Relaxed structures from a DFT study of the reaction H2O(g) → OH* + H* (dissociative adsorption; OH goes to the Al rest atom and H to the Al adatom) at an adatom and the nearest rest atom (bare Al and bare Al) on clean AlN(0001)-2×2 with Al adatoms

They can include metastable forms, forms that only their symmetry keeps from distorting, and reference structures, such as a clean host or a free molecule. Many lattices were held, and may come from another functional. Learned potentials proposed many of the starting structures, and made any amorphous part.

A slab (51 Al, 3 B, 9 F, 11 H, 48 N and 1 O atoms), relaxed in r2SCAN+rVV10 with the first 45 atoms held:
123
Lattice="10.7519 0 0 -5.3759 9.3114 0 0 0 27.5" pbc="T T F"
F 3.006 1.156 6
F 8.248 2.026 6
F -0.502 3.026 6
F -2.37 4.259 6
F 2.872 5.129 6
F 4.874 6.13 6
F 3.006 7.363 6
F -2.504 8.233 6
F -0.502 9.234 6
B 3.584 0 6.457
B -1.792 3.104 6.457
B 3.584 6.208 6.457
H 8.96 0 6.987
H 0.896 1.552 6.987
H 6.272 1.552 6.987
H 3.584 3.104 6.987
H 0.896 4.656 6.987
H 6.272 4.656 6.987
H -1.792 6.208 6.987
H -4.48 7.76 6.987
H 0.896 7.76 6.987
N 3.584 0 7.997
N 8.96 0 7.997
N 0.896 1.552 7.997
N 6.272 1.552 7.997
N -1.792 3.104 7.997
N 3.584 3.104 7.997
N 0.896 4.656 7.997
N 6.272 4.656 7.997
N -1.792 6.208 7.997
N 3.584 6.208 7.997
N -4.48 7.76 7.997
N 0.896 7.76 7.997
Al 1.792 0 8.585
Al 7.168 0 8.585
Al -0.896 1.552 8.585
Al 4.48 1.552 8.585
Al 1.792 3.104 8.585
Al 7.168 3.104 8.585
Al -0.896 4.656 8.585
Al 4.48 4.656 8.585
Al -3.584 6.208 8.585
Al 1.792 6.208 8.585
Al -0.896 7.76 8.585
Al 4.48 7.76 8.585
N 1.782 0.004 10.469
N -0.887 1.546 10.469
N 4.483 1.56 10.472
N 1.79 3.101 10.462
N 7.16 3.106 10.471
N 4.487 4.649 10.471
N -0.892 4.662 10.471
N 1.783 6.209 10.471
N 7.165 6.205 10.463
N -0.888 7.754 10.47
N 4.483 7.767 10.472
N 1.791 9.309 10.464
Al 8.962 0.006 11.091
Al 0.895 1.552 11.11
Al 6.273 1.554 11.088
Al 3.581 3.107 11.091
Al 8.961 3.099 11.073
Al 0.899 4.654 11.091
Al 6.271 4.653 11.103
Al -1.791 6.21 11.085
Al 3.583 6.206 11.07
Al -4.478 7.764 11.088
Al 0.896 7.757 11.103
Al -1.796 9.31 11.07
N 8.958 0.01 12.966
N 6.278 1.549 12.962
N 0.896 1.555 13.004
N 3.575 3.109 12.966
N 8.96 3.094 12.955
N 0.905 4.65 12.964
N 6.273 4.655 13.001
N -1.797 6.214 12.955
N 3.582 6.202 12.953
N -4.473 7.762 12.961
N 0.898 7.759 13
N -1.798 9.308 12.951
Al 7.178 0.012 13.591
Al 4.476 1.551 13.555
Al 9.848 1.555 13.615
Al 1.795 3.111 13.62
Al 7.181 3.088 13.587
Al -0.897 4.655 13.555
Al 4.464 4.655 13.586
Al -3.576 6.223 13.586
Al 1.801 6.19 13.587
Al -0.914 7.761 13.579
Al 4.48 7.76 13.555
Al -3.578 9.305 13.605
N 4.478 1.551 15.393
N -0.902 4.663 15.384
N 4.48 7.76 15.393
N 7.173 0.005 15.49
N 9.843 1.552 15.515
N 1.798 3.114 15.519
N 7.176 3.089 15.487
N 4.472 4.654 15.487
N -3.581 6.22 15.481
N 1.8 6.193 15.488
N -0.909 7.762 15.477
N -3.577 9.3 15.496
Al 6.279 4.654 15.934
Al 0.891 7.752 15.933
Al 3.603 0.018 16.13
Al 6.252 1.549 16.14
Al 0.892 1.557 16.057
Al 3.605 3.083 16.147
Al 3.596 6.223 16.14
Al 6.246 7.753 16.131
Al 3.591 9.284 16.146
Al -1.777 3.138 16.159
Al 0.857 4.66 16.16
Al -1.784 6.193 16.152
O 0.987 1.399 17.919
Al 4.54 1.548 17.963
Al -0.921 4.697 17.968
Al 4.451 7.708 17.962
H 0.561 0.52 18.142
H 1.962 1.332 18.139

A slab (51 Al, 3 B, 9 F, 11 H, 48 N and 1 O atoms), relaxed in r2SCAN+rVV10 with the first 45 atoms held:
123
Lattice="10.7519 0 0 -5.3759 9.3114 0 0 0 27.5" pbc="T T F"
F 3.006 1.156 6
F 8.248 2.026 6
F -0.502 3.026 6
F -2.37 4.259 6
F 2.872 5.129 6
F 4.874 6.13 6
F 3.006 7.363 6
F -2.504 8.233 6
F -0.502 9.234 6
B 3.584 0 6.457
B -1.792 3.104 6.457
B 3.584 6.208 6.457
H 8.96 0 6.987
H 0.896 1.552 6.987
H 6.272 1.552 6.987
H 3.584 3.104 6.987
H 0.896 4.656 6.987
H 6.272 4.656 6.987
H -1.792 6.208 6.987
H -4.48 7.76 6.987
H 0.896 7.76 6.987
N 3.584 0 7.997
N 8.96 0 7.997
N 0.896 1.552 7.997
N 6.272 1.552 7.997
N -1.792 3.104 7.997
N 3.584 3.104 7.997
N 0.896 4.656 7.997
N 6.272 4.656 7.997
N -1.792 6.208 7.997
N 3.584 6.208 7.997
N -4.48 7.76 7.997
N 0.896 7.76 7.997
Al 1.792 0 8.585
Al 7.168 0 8.585
Al -0.896 1.552 8.585
Al 4.48 1.552 8.585
Al 1.792 3.104 8.585
Al 7.168 3.104 8.585
Al -0.896 4.656 8.585
Al 4.48 4.656 8.585
Al -3.584 6.208 8.585
Al 1.792 6.208 8.585
Al -0.896 7.76 8.585
Al 4.48 7.76 8.585
N 1.785 0.005 10.469
N 7.167 -0.001 10.466
N -0.889 1.547 10.466
N 4.484 1.559 10.476
N 1.792 3.1 10.461
N 7.159 3.105 10.473
N 4.488 4.646 10.472
N -0.894 4.661 10.47
N 1.782 6.209 10.468
N 7.166 6.205 10.463
N -0.889 7.758 10.471
N 4.483 7.768 10.468
Al 3.58 0.002 11.08
Al 8.965 0.008 11.09
Al 0.893 1.551 11.106
Al 6.273 1.554 11.093
Al 3.58 3.104 11.095
Al 8.961 3.098 11.076
Al 0.897 4.652 11.086
Al 6.273 4.653 11.104
Al -1.79 6.212 11.083
Al 3.584 6.206 11.062
Al -4.478 7.767 11.085
Al 0.896 7.757 11.1
N 3.584 6.2 12.941
N 3.578 0.003 12.972
N 8.961 0.01 12.962
N 0.889 1.553 12.99
N 6.278 1.55 12.975
N 3.573 3.106 12.975
N 8.958 3.094 12.958
N 0.899 4.644 12.953
N 6.278 4.657 13.004
N -1.792 6.221 12.953
N -4.475 7.767 12.953
N 0.9 7.755 12.995
Al 1.779 0.002 13.609
Al 7.186 0.003 13.583
Al 4.48 1.559 13.571
Al 9.852 1.554 13.632
Al 1.777 3.102 13.62
Al 7.187 3.091 13.592
Al -0.899 4.656 13.554
Al 4.464 4.658 13.577
Al -3.572 6.237 13.575
Al 1.803 6.178 13.568
Al -0.906 7.761 13.582
Al 4.479 7.758 13.552
N 4.485 1.557 15.441
N -0.914 4.675 15.381
N 4.477 7.749 15.383
N 9.838 1.553 15.522
N 1.773 3.111 15.503
N 7.167 3.093 15.504
N 4.479 4.648 15.479
N -3.573 6.242 15.463
N 1.806 6.167 15.458
N -0.89 7.78 15.493
N -3.585 9.304 15.495
N 1.809 9.292 15.48
Al 6.289 4.685 15.898
Al 0.923 7.717 15.924
Al 3.573 0.019 16.028
Al 6.301 1.516 16.115
Al 3.546 3.116 16.103
Al 3.591 6.216 16.142
Al 6.236 7.763 16.143
Al 0.886 1.556 16.198
Al -1.766 3.139 16.17
Al 0.848 4.653 16.152
Al -1.788 6.202 16.162
Al 3.613 9.279 16.156
H 3.764 0.258 17.714
O 1.104 1.581 17.908
Al 4.61 1.783 17.959
Al -0.911 4.713 17.974
Al 4.445 7.692 17.963
H 0.665 0.883 18.404

A slab (51 Al, 3 B, 9 F, 11 H, 48 N and 1 O atoms), relaxed in r2SCAN+rVV10 with the first 45 atoms held:
123
Lattice="10.7519 0 0 -5.3759 9.3114 0 0 0 27.5" pbc="T T F"
F 3.006 1.156 6
F 8.248 2.026 6
F -0.502 3.026 6
F -2.37 4.259 6
F 2.872 5.129 6
F 4.874 6.13 6
F 3.006 7.363 6
F -2.504 8.233 6
F -0.502 9.234 6
B 3.584 0 6.457
B -1.792 3.104 6.457
B 3.584 6.208 6.457
H 8.96 0 6.987
H 0.896 1.552 6.987
H 6.272 1.552 6.987
H 3.584 3.104 6.987
H 0.896 4.656 6.987
H 6.272 4.656 6.987
H -1.792 6.208 6.987
H -4.48 7.76 6.987
H 0.896 7.76 6.987
N 3.584 0 7.997
N 8.96 0 7.997
N 0.896 1.552 7.997
N 6.272 1.552 7.997
N -1.792 3.104 7.997
N 3.584 3.104 7.997
N 0.896 4.656 7.997
N 6.272 4.656 7.997
N -1.792 6.208 7.997
N 3.584 6.208 7.997
N -4.48 7.76 7.997
N 0.896 7.76 7.997
Al 1.792 0 8.585
Al 7.168 0 8.585
Al -0.896 1.552 8.585
Al 4.48 1.552 8.585
Al 1.792 3.104 8.585
Al 7.168 3.104 8.585
Al -0.896 4.656 8.585
Al 4.48 4.656 8.585
Al -3.584 6.208 8.585
Al 1.792 6.208 8.585
Al -0.896 7.76 8.585
Al 4.48 7.76 8.585
N 1.783 0.004 10.469
N -0.888 1.546 10.469
N 4.483 1.558 10.472
N 1.79 3.1 10.462
N 7.16 3.107 10.472
N 4.488 4.649 10.47
N -0.893 4.662 10.472
N 1.782 6.21 10.47
N 7.166 6.206 10.464
N -0.889 7.754 10.472
N 4.484 7.768 10.471
N 1.791 9.309 10.464
Al 8.963 0.006 11.091
Al 0.895 1.55 11.11
Al 6.273 1.554 11.088
Al 3.582 3.106 11.088
Al 8.961 3.099 11.074
Al 0.898 4.655 11.088
Al 6.272 4.655 11.103
Al -1.791 6.21 11.088
Al 3.583 6.206 11.066
Al -4.477 7.765 11.091
Al 0.896 7.759 11.103
Al -1.797 9.31 11.074
N 3.58 6.202 12.944
N 8.958 0.01 12.963
N 0.896 1.552 13.004
N 6.278 1.551 12.962
N 3.576 3.108 12.96
N 8.959 3.095 12.956
N 0.903 4.651 12.96
N 6.274 4.659 13.001
N -1.796 6.213 12.962
N -4.471 7.763 12.963
N 0.898 7.763 13.001
N -1.8 9.306 12.956
Al 7.18 0.015 13.592
Al 4.476 1.551 13.555
Al 9.848 1.552 13.615
Al 1.796 3.111 13.61
Al 7.179 3.091 13.585
Al -0.895 4.652 13.555
Al 4.461 4.657 13.579
Al -3.577 6.226 13.592
Al 1.802 6.192 13.58
Al -0.912 7.763 13.585
Al 4.479 7.758 13.555
Al -3.58 9.304 13.615
N 4.478 1.552 15.393
N -0.896 4.654 15.393
N 4.474 7.751 15.384
N 7.176 0.014 15.491
N 9.843 1.553 15.515
N 1.798 3.115 15.499
N 7.173 3.097 15.486
N 4.467 4.653 15.477
N -3.576 6.221 15.491
N 1.796 6.195 15.478
N -0.905 7.762 15.486
N -3.578 9.301 15.515
Al 6.268 4.661 15.93
Al 0.903 7.759 15.931
Al 3.603 0.02 16.147
Al 0.892 1.546 16.057
Al 6.251 1.555 16.139
Al -1.785 3.131 16.146
Al 3.603 3.086 16.131
Al 0.87 4.663 16.132
Al -1.779 6.192 16.139
Al 3.592 6.223 16.153
Al 6.233 7.756 16.16
Al 3.6 9.277 16.16
O 0.985 1.707 17.919
Al 4.539 1.554 17.963
Al -0.926 4.708 17.963
Al 4.456 7.718 17.968
H 1.96 1.776 18.138
H 0.56 2.589 18.137
